Relaxed structures from a DFT study of SiH4 adsorbed on bare Ni(111)

They can include metastable forms and reference structures, such as a clean host or a free molecule. Learned potentials proposed many of the starting structures, and made any amorphous part.

A slab (H4Ni64Si, net moment 48.9 μB), relaxed in r2SCAN+rVV10 with the first 32 atoms held:
69
Lattice="9.8011 0 0 -4.9006 8.488 0 0 0 23" pbc="T T F"
Ni 0 1.415 5
Ni 2.45 1.415 5
Ni 4.901 1.415 5
Ni 7.351 1.415 5
Ni -1.225 3.537 5
Ni 1.225 3.537 5
Ni 3.675 3.537 5
Ni 6.126 3.537 5
Ni -2.45 5.659 5
Ni 0 5.659 5
Ni 2.45 5.659 5
Ni 4.901 5.659 5
Ni -3.675 7.781 5
Ni -1.225 7.781 5
Ni 1.225 7.781 5
Ni 3.675 7.781 5
Ni 1.225 0.707 7.001
Ni 3.675 0.707 7.001
Ni 6.126 0.707 7.001
Ni 8.576 0.707 7.001
Ni 0 2.829 7.001
Ni 2.45 2.829 7.001
Ni 4.901 2.829 7.001
Ni 7.351 2.829 7.001
Ni -1.225 4.951 7.001
Ni 1.225 4.951 7.001
Ni 3.675 4.951 7.001
Ni 6.126 4.951 7.001
Ni -2.45 7.073 7.001
Ni 0 7.073 7.001
Ni 2.45 7.073 7.001
Ni 4.901 7.073 7.001
Ni -1.21 2.124 8.996
Ni 1.235 2.122 8.993
Ni 3.681 2.114 8.989
Ni 6.141 2.113 8.988
Ni -2.426 4.235 9.005
Ni 0.011 4.242 9.028
Ni 2.448 4.235 9.004
Ni 4.912 4.235 8.985
Ni -3.655 6.354 8.988
Ni -1.211 6.359 8.983
Ni 1.232 6.355 8.982
Ni 3.678 6.354 8.987
Ni -4.889 8.487 8.989
Ni -2.432 8.477 8.992
Ni 0.011 8.472 8.988
Ni 2.453 8.476 8.991
Ni 0.02 1.354 10.955
Ni 2.486 1.382 10.972
Ni 4.918 1.413 10.973
Ni 7.355 1.381 10.968
Ni 3.724 3.522 10.975
Ni 6.118 3.523 10.974
Ni 4.92 5.646 10.974
Ni -2.46 5.657 10.97
Ni 0.018 5.695 11.033
Ni 2.498 5.654 10.97
Ni -3.661 7.759 10.969
Ni -1.223 7.79 10.99
Ni 1.259 7.787 10.991
Ni 3.698 7.758 10.967
Ni -1.271 3.484 11.06
Ni 1.313 3.481 11.056
H 0.006 7.079 11.933
H -1.302 3.199 12.608
H 1.356 3.173 12.594
Si 0.031 4.261 12.675
H 0.038 4.484 14.141

A slab (H4Ni64Si, net moment 48.7 μB), relaxed in r2SCAN+rVV10 with the first 32 atoms held:
69
Lattice="9.8011 0 0 -4.9006 8.488 0 0 0 23" pbc="T T F"
Ni 0 1.415 5
Ni 2.45 1.415 5
Ni 4.901 1.415 5
Ni 7.351 1.415 5
Ni -1.225 3.537 5
Ni 1.225 3.537 5
Ni 3.675 3.537 5
Ni 6.126 3.537 5
Ni -2.45 5.659 5
Ni 0 5.659 5
Ni 2.45 5.659 5
Ni 4.901 5.659 5
Ni -3.675 7.781 5
Ni -1.225 7.781 5
Ni 1.225 7.781 5
Ni 3.675 7.781 5
Ni 1.225 0.707 7.001
Ni 3.675 0.707 7.001
Ni 6.126 0.707 7.001
Ni 8.576 0.707 7.001
Ni 0 2.829 7.001
Ni 2.45 2.829 7.001
Ni 4.901 2.829 7.001
Ni 7.351 2.829 7.001
Ni -1.225 4.951 7.001
Ni 1.225 4.951 7.001
Ni 3.675 4.951 7.001
Ni 6.126 4.951 7.001
Ni -2.45 7.073 7.001
Ni 0 7.073 7.001
Ni 2.45 7.073 7.001
Ni 4.901 7.073 7.001
Ni -1.21 2.134 9.001
Ni 1.237 2.13 8.999
Ni 3.684 2.124 8.99
Ni 6.139 2.118 8.986
Ni -2.429 4.241 8.987
Ni 0.02 4.237 9.007
Ni 2.454 4.242 9.004
Ni 4.906 4.242 8.989
Ni 1.234 6.342 9.018
Ni -3.659 6.355 8.986
Ni -1.214 6.354 8.982
Ni 3.682 6.357 8.989
Ni -4.89 8.486 8.985
Ni -2.435 8.482 8.987
Ni 0.016 8.473 8.991
Ni 2.457 8.476 8.997
Ni 0.014 1.385 10.967
Ni 2.485 1.381 10.973
Ni 4.927 1.399 10.976
Ni 7.363 1.403 10.975
Ni -1.237 3.514 10.999
Ni 3.737 3.501 10.966
Ni 6.137 3.518 10.97
Ni -2.463 5.665 10.977
Ni -0.025 5.674 11.045
Ni 2.547 5.695 11.043
Ni 4.942 5.656 10.964
Ni -3.654 7.778 10.963
Ni -1.213 7.79 10.968
Ni 1.238 7.796 10.986
Ni 3.714 7.802 10.966
Ni 1.259 3.449 11.063
H -1.257 5.01 11.931
H 1.406 3.318 12.628
H 2.895 5.558 12.561
Si 1.264 5.006 12.675
H 1.104 5.134 14.144

A slab (H4Ni64Si, net moment 48.8 μB), relaxed in r2SCAN+rVV10 with the first 32 atoms held:
69
Lattice="9.8011 0 0 -4.9006 8.488 0 0 0 23" pbc="T T F"
Ni 0 1.42 5
Ni 2.45 1.42 5
Ni 4.9 1.42 5
Ni 7.35 1.42 5
Ni -1.23 3.54 5
Ni 1.23 3.54 5
Ni 3.68 3.54 5
Ni 6.13 3.54 5
Ni -2.45 5.66 5
Ni 0 5.66 5
Ni 2.45 5.66 5
Ni 4.9 5.66 5
Ni -3.68 7.78 5
Ni -1.23 7.78 5
Ni 1.23 7.78 5
Ni 3.68 7.78 5
Ni 1.23 0.71 7
Ni 3.68 0.71 7
Ni 6.13 0.71 7
Ni 8.58 0.71 7
Ni 0 2.83 7
Ni 2.45 2.83 7
Ni 4.9 2.83 7
Ni 7.35 2.83 7
Ni -1.23 4.95 7
Ni 1.23 4.95 7
Ni 3.68 4.95 7
Ni 6.13 4.95 7
Ni -2.45 7.07 7
Ni 0 7.07 7
Ni 2.45 7.07 7
Ni 4.9 7.07 7
Ni -1.214 2.121 8.989
Ni 1.239 2.129 8.989
Ni 3.69 2.115 8.985
Ni 6.139 2.112 8.988
Ni -2.434 4.245 8.989
Ni 2.461 4.248 9
Ni 4.91 4.241 8.988
Ni 0.018 4.252 8.99
Ni -3.662 6.359 8.984
Ni -1.211 6.359 8.979
Ni 1.238 6.359 9.02
Ni 3.682 6.358 8.989
Ni -4.891 8.479 8.989
Ni -2.425 8.476 8.987
Ni 0.018 8.467 9.01
Ni 2.455 8.472 8.996
Ni 0.029 1.411 10.973
Ni 2.471 1.407 10.969
Ni 4.911 1.421 10.972
Ni 7.387 1.432 10.971
Ni -1.21 3.506 10.97
Ni 1.242 3.512 10.974
Ni 3.717 3.495 10.972
Ni 6.147 3.523 10.972
Ni -2.462 5.644 10.981
Ni -0.031 5.631 11.041
Ni 2.55 5.604 11.044
Ni 4.95 5.639 10.967
Ni -3.662 7.785 10.966
Ni -1.236 7.778 10.992
Ni 3.738 7.795 10.954
Ni 1.264 7.845 11.066
H -1.243 6.276 11.941
H 2.888 5.733 12.568
H 1.403 7.973 12.634
Si 1.261 6.285 12.674
H 1.079 6.15 14.139

A slab (H4Ni64Si, net moment 38.3 μB), relaxed in rev-vdW-DF2 with the first 32 atoms held:
69
Lattice="9.8913 0 0 -4.9457 8.5661 0 0 0 23.2116" pbc="T T F"
Ni 0 1.428 5.046
Ni 2.472 1.428 5.046
Ni 4.946 1.428 5.046
Ni 7.419 1.428 5.046
Ni -1.236 3.57 5.046
Ni 1.236 3.57 5.046
Ni 3.709 3.57 5.046
Ni 6.182 3.57 5.046
Ni -2.473 5.711 5.046
Ni 0 5.711 5.046
Ni 2.473 5.711 5.046
Ni 4.946 5.711 5.046
Ni -3.709 7.853 5.046
Ni -1.236 7.853 5.046
Ni 1.236 7.853 5.046
Ni 3.709 7.853 5.046
Ni 1.236 0.714 7.065
Ni 3.709 0.714 7.065
Ni 6.182 0.714 7.065
Ni 8.655 0.714 7.065
Ni 0 2.855 7.065
Ni 2.472 2.855 7.065
Ni 4.946 2.855 7.065
Ni 7.419 2.855 7.065
Ni -1.236 4.997 7.065
Ni 1.236 4.997 7.065
Ni 3.709 4.997 7.065
Ni 6.182 4.997 7.065
Ni -2.473 7.138 7.065
Ni 0 7.138 7.065
Ni 2.473 7.138 7.065
Ni 4.946 7.138 7.065
Ni 0.006 0.001 9.073
Ni -1.228 2.146 9.082
Ni 1.242 2.145 9.081
Ni 3.714 2.137 9.074
Ni 6.191 2.137 9.074
Ni -2.454 4.276 9.089
Ni 0.006 4.279 9.109
Ni 2.468 4.273 9.088
Ni 4.952 4.279 9.073
Ni -3.699 6.417 9.072
Ni -1.229 6.416 9.074
Ni 1.241 6.415 9.075
Ni 3.71 6.416 9.072
Ni -2.464 8.561 9.08
Ni 0.007 8.557 9.075
Ni 2.476 8.56 9.081
Ni 0.01 1.378 11.061
Ni 2.499 1.399 11.072
Ni 4.956 1.428 11.07
Ni 7.413 1.399 11.071
Ni 3.749 3.56 11.072
Ni 6.163 3.563 11.07
Ni -2.492 5.717 11.069
Ni 2.51 5.713 11.07
Ni 4.954 5.708 11.072
Ni 0.009 5.753 11.137
Ni -3.703 7.839 11.069
Ni 3.72 7.838 11.069
Ni -1.242 7.863 11.096
Ni 1.262 7.863 11.1
Ni -1.3 3.524 11.159
Ni 1.321 3.521 11.155
H 0.009 7.156 12.034
H -1.359 3.212 12.694
H 1.386 3.202 12.688
Si 0.017 4.287 12.77
H 0.021 4.49 14.247

A slab (H4Ni64Si, net moment 38.6 μB), relaxed in vdW-DF2 with the first 32 atoms held:
69
Lattice="10.2343 0 0 -5.1172 8.8632 0 0 0 24.0166" pbc="T T F"
Ni 0 1.478 5.221
Ni 2.558 1.478 5.221
Ni 5.118 1.478 5.221
Ni 7.676 1.478 5.221
Ni -1.279 3.693 5.221
Ni 1.279 3.693 5.221
Ni 3.837 3.693 5.221
Ni 6.397 3.693 5.221
Ni -2.558 5.909 5.221
Ni 0 5.909 5.221
Ni 2.558 5.909 5.221
Ni 5.118 5.909 5.221
Ni -3.837 8.125 5.221
Ni -1.279 8.125 5.221
Ni 1.279 8.125 5.221
Ni 3.837 8.125 5.221
Ni 1.279 0.738 7.31
Ni 3.837 0.738 7.31
Ni 6.397 0.738 7.31
Ni 8.955 0.738 7.31
Ni 0 2.954 7.31
Ni 2.558 2.954 7.31
Ni 5.118 2.954 7.31
Ni 7.676 2.954 7.31
Ni -1.279 5.17 7.31
Ni 1.279 5.17 7.31
Ni 3.837 5.17 7.31
Ni 6.397 5.17 7.31
Ni -2.558 7.386 7.31
Ni 0 7.386 7.31
Ni 2.558 7.386 7.31
Ni 5.118 7.386 7.31
Ni 0.003 0.002 9.378
Ni -1.275 2.23 9.407
Ni 1.281 2.229 9.405
Ni 3.838 2.212 9.382
Ni 6.403 2.212 9.382
Ni -2.534 4.421 9.415
Ni 0.003 4.432 9.441
Ni 2.542 4.419 9.413
Ni 5.12 4.429 9.38
Ni -3.829 6.64 9.378
Ni -1.271 6.64 9.388
Ni 1.276 6.638 9.389
Ni 3.835 6.639 9.379
Ni -2.551 8.857 9.391
Ni 0.003 8.855 9.386
Ni 2.556 8.855 9.392
Ni 0.005 1.412 11.424
Ni 2.582 1.448 11.444
Ni 7.661 1.448 11.443
Ni 5.121 1.488 11.449
Ni 3.876 3.686 11.449
Ni 6.366 3.689 11.448
Ni -2.597 5.922 11.439
Ni 2.603 5.919 11.439
Ni -3.836 8.113 11.448
Ni 3.843 8.112 11.448
Ni 0.003 5.95 11.549
Ni 5.12 5.908 11.452
Ni -1.296 8.142 11.482
Ni 1.303 8.142 11.486
Ni 1.365 3.648 11.586
Ni -1.356 3.65 11.59
H 0.006 7.427 12.384
H -1.265 3.464 13.233
H 1.28 3.46 13.228
Si 0.009 4.494 13.254
H 0.012 4.888 14.683

A slab (H4Ni64Si, net moment 40.8 μB), relaxed in RPBE with the first 32 atoms held:
69
Lattice="10.0491 0 0 -5.0245 8.7028 0 0 0 23.5819" pbc="T T F"
Ni 0 1.451 5.126
Ni 2.512 1.451 5.126
Ni 5.025 1.451 5.126
Ni 7.537 1.451 5.126
Ni -1.256 3.627 5.126
Ni 1.256 3.627 5.126
Ni 3.768 3.627 5.126
Ni 6.281 3.627 5.126
Ni -2.512 5.802 5.126
Ni 0 5.802 5.126
Ni 2.512 5.802 5.126
Ni 5.025 5.802 5.126
Ni -3.768 7.978 5.126
Ni -1.256 7.978 5.126
Ni 1.256 7.978 5.126
Ni 3.768 7.978 5.126
Ni 1.256 0.725 7.178
Ni 3.768 0.725 7.178
Ni 6.281 0.725 7.178
Ni 8.793 0.725 7.178
Ni 0 2.901 7.178
Ni 2.512 2.901 7.178
Ni 5.025 2.901 7.178
Ni 7.537 2.901 7.178
Ni -1.256 5.076 7.178
Ni 1.256 5.076 7.178
Ni 3.768 5.076 7.178
Ni 6.281 5.076 7.178
Ni -2.512 7.252 7.178
Ni 0 7.252 7.178
Ni 2.512 7.252 7.178
Ni 5.025 7.252 7.178
Ni 0.007 0.001 9.214
Ni -1.246 2.182 9.228
Ni 1.263 2.18 9.226
Ni 3.773 2.17 9.215
Ni 6.292 2.17 9.215
Ni -2.49 4.342 9.235
Ni 2.506 4.34 9.233
Ni 5.033 4.346 9.214
Ni -3.755 6.518 9.214
Ni -1.246 6.518 9.216
Ni 1.261 6.516 9.216
Ni 3.769 6.517 9.214
Ni -2.501 8.696 9.222
Ni 0.008 8.693 9.215
Ni 2.515 8.695 9.223
Ni 0.008 4.348 9.253
Ni 0.014 1.395 11.228
Ni 2.544 1.418 11.238
Ni 7.534 1.418 11.237
Ni 5.038 1.45 11.238
Ni 3.814 3.614 11.239
Ni 6.265 3.616 11.238
Ni -2.53 5.807 11.238
Ni 2.556 5.802 11.239
Ni 5.037 5.796 11.239
Ni -3.758 7.962 11.235
Ni 3.782 7.96 11.235
Ni -1.316 3.58 11.348
Ni 1.345 3.576 11.341
Ni 0.013 5.846 11.317
Ni -1.254 7.986 11.267
Ni 1.282 7.985 11.271
H 0.007 7.266 12.202
H -1.327 3.307 12.914
H 1.369 3.288 12.9
Si 0.024 4.367 12.968
H 0.033 4.598 14.447
